Relaxed crystal structures

LiVO3 (R3c), relaxed in r2SCANh:
{"group": "R3c", "cell": {"a": 4.925, "c": 13.361}, "sites": [["Li", "6a", 0, 0, 0], ["V", "6a", 0, 0, 0.2231], ["O", "18b", 0.0492, 0.3322, 0.277]]}

LiVO3 (Pbcn), relaxed in r2SCAN:
{"group": "Pbcn", "cell": {"a": 9.517, "b": 8.496, "c": 5.835}, "sites": [["Li", "4c", 0, 0.0808, 0.75], ["Li", "4c", 0, 0.272, 0.25], ["V", "8d", 0.2897, 0.0958, 0.0925], ["O", "8d", 0.1161, 0.1109, 0.0981], ["O", "8d", 0.3594, 0.2706, 0.1081], ["O", "8d", 0.3554, 0.9794, 0.327]]}

LiVO3 (P21/c), relaxed in r2SCAN:
{"group": "P2_1/c", "cell": {"a": 5.786, "b": 9.452, "c": 8.627, "beta": 90.19}, "sites": [["Li", "4e", 0.7633, 0.0028, 0.0871], ["Li", "4e", 0.2948, -0.0081, 0.2573], ["V", "4e", 0.0917, 0.2799, 0.1253], ["V", "4e", 0.407, 0.6992, 0.0661], ["O", "4e", 0.0878, 0.1043, 0.1229], ["O", "4e", 0.3982, 0.873, 0.0885], ["O", "4e", 0.1126, 0.3302, 0.3048], ["O", "4e", 0.4068, 0.6169, 0.2345], ["O", "4e", 0.3366, 0.3538, 1.0275], ["O", "4e", 0.1737, 0.6414, 0.9424]]}
